Relaxed structures from a DFT study of AlH3Cl adsorbed on Al/Ni-terminated NiAl(110)

They can include metastable forms and reference structures, such as a clean host or a free molecule. Learned potentials proposed many of the starting structures, and made any amorphous part.

A slab (Al33ClH3Ni32), relaxed in rev-vdW-DF2 with the first 32 atoms held:
69
Lattice="9.9787 0 0 -3.3262 9.408 0 0 0 22.5" pbc="T T F"
Ni 0 0 6
Al 2.495 0 6
Ni 4.989 0 6
Al 7.484 0 6
Al -0.832 2.352 6
Ni 1.663 2.352 6
Al 4.158 2.352 6
Ni 6.652 2.352 6
Ni -1.663 4.704 6
Al 0.832 4.704 6
Ni 3.326 4.704 6
Al 5.821 4.704 6
Al -2.495 7.056 6
Ni 0 7.056 6
Al 2.495 7.056 6
Ni 4.989 7.056 6
Al 0.832 1.176 8.037
Ni 3.326 1.176 8.037
Al 5.821 1.176 8.037
Ni 8.316 1.176 8.037
Ni 0 3.528 8.037
Al 2.495 3.528 8.037
Ni 4.989 3.528 8.037
Al 7.484 3.528 8.037
Al -0.832 5.88 8.037
Ni 1.663 5.88 8.037
Al 4.158 5.88 8.037
Ni 6.653 5.88 8.037
Ni -1.663 8.232 8.037
Al 0.832 8.232 8.037
Ni 3.326 8.232 8.037
Al 5.821 8.232 8.037
Al 2.504 0.005 10.025
Ni 4.998 0.008 10.027
Ni 6.648 2.341 10.027
Al 4.154 2.355 10.046
Al 5.819 4.694 10.025
Al -2.493 7.055 10.05
Ni 4.997 7.059 10.024
Al 4.162 9.405 10.032
Ni 6.652 9.4 10.024
Ni 1.634 2.364 10.072
Al 9.145 2.351 10.063
Ni -1.635 4.7 10.107
Al 0.83 4.705 10.095
Ni 3.306 4.727 10.072
Ni 0.014 7.031 10.107
Al 2.495 7.058 10.063
Ni 6.62 5.848 11.944
Ni -1.643 8.273 11.944
Ni 8.299 1.124 11.956
Ni 3.342 1.158 11.969
Ni 5.012 3.519 11.969
Ni 3.37 8.265 11.956
Al 0.847 1.131 12.144
Ni 0.028 3.45 12.102
Al 2.564 3.479 12.115
Al 7.467 3.501 12.127
Ni 1.746 5.88 12.102
Al 4.206 5.88 12.144
Al 0.852 8.258 12.127
Al 5.826 1.172 12.18
Al -0.933 5.952 12.207
Al 5.846 8.214 12.171
H -0.315 3.276 13.594
H 1.797 6.26 13.595
Al 0.668 4.82 14.003
H -0.744 5.819 13.965
Cl 1.261 4.4 15.986

A slab (Al33ClH3Ni32), relaxed in rev-vdW-DF2 with the first 32 atoms held:
69
Lattice="9.9787 0 0 -3.3262 9.408 0 0 0 22.5" pbc="T T F"
Ni 0 0 6
Al 2.495 0 6
Ni 4.989 0 6
Al 7.484 0 6
Al -0.832 2.352 6
Ni 1.663 2.352 6
Al 4.158 2.352 6
Ni 6.652 2.352 6
Ni -1.663 4.704 6
Al 0.832 4.704 6
Ni 3.326 4.704 6
Al 5.821 4.704 6
Al -2.495 7.056 6
Ni 0 7.056 6
Al 2.495 7.056 6
Ni 4.989 7.056 6
Al 0.832 1.176 8.037
Ni 3.326 1.176 8.037
Al 5.821 1.176 8.037
Ni 8.316 1.176 8.037
Ni 0 3.528 8.037
Al 2.495 3.528 8.037
Ni 4.989 3.528 8.037
Al 7.484 3.528 8.037
Al -0.832 5.88 8.037
Ni 1.663 5.88 8.037
Al 4.158 5.88 8.037
Ni 6.653 5.88 8.037
Ni -1.663 8.232 8.037
Al 0.832 8.232 8.037
Ni 3.326 8.232 8.037
Al 5.821 8.232 8.037
Ni 6.65 2.359 10.022
Al 0.837 4.705 10.024
Ni 3.331 4.708 10.028
Al 5.821 4.704 10.036
Ni 8.309 4.704 10.022
Al 2.494 7.057 10.044
Ni 4.987 7.05 10.028
Al 4.159 9.403 10.024
Ni 0.03 0 10.107
Ni 4.974 0.026 10.064
Ni 1.673 2.324 10.107
Al 4.148 2.348 10.075
Al -0.833 2.353 10.055
Al -2.494 7.066 10.075
Ni -0.03 7.062 10.064
Al -0.829 9.406 10.086
Ni 8.284 1.148 11.947
Ni 0.015 3.567 11.947
Ni 5.022 3.56 11.958
Ni 6.633 5.839 11.958
Ni 1.666 5.856 11.964
Ni 3.35 8.237 11.964
Ni 3.346 1.153 12.131
Al 5.851 1.181 12.138
Al 2.51 3.554 12.132
Al -0.827 5.85 12.138
Ni -1.635 8.221 12.131
Al 0.908 8.178 12.079
Al 5.802 8.209 12.132
Al 0.748 1.235 12.234
Al 7.501 3.516 12.167
Al 4.155 5.882 12.176
H 3.556 1.464 13.625
H -1.858 7.919 13.625
Al -0.812 9.394 14.145
Cl 0.723 1.253 14.726
H -0.042 8.85 15.417
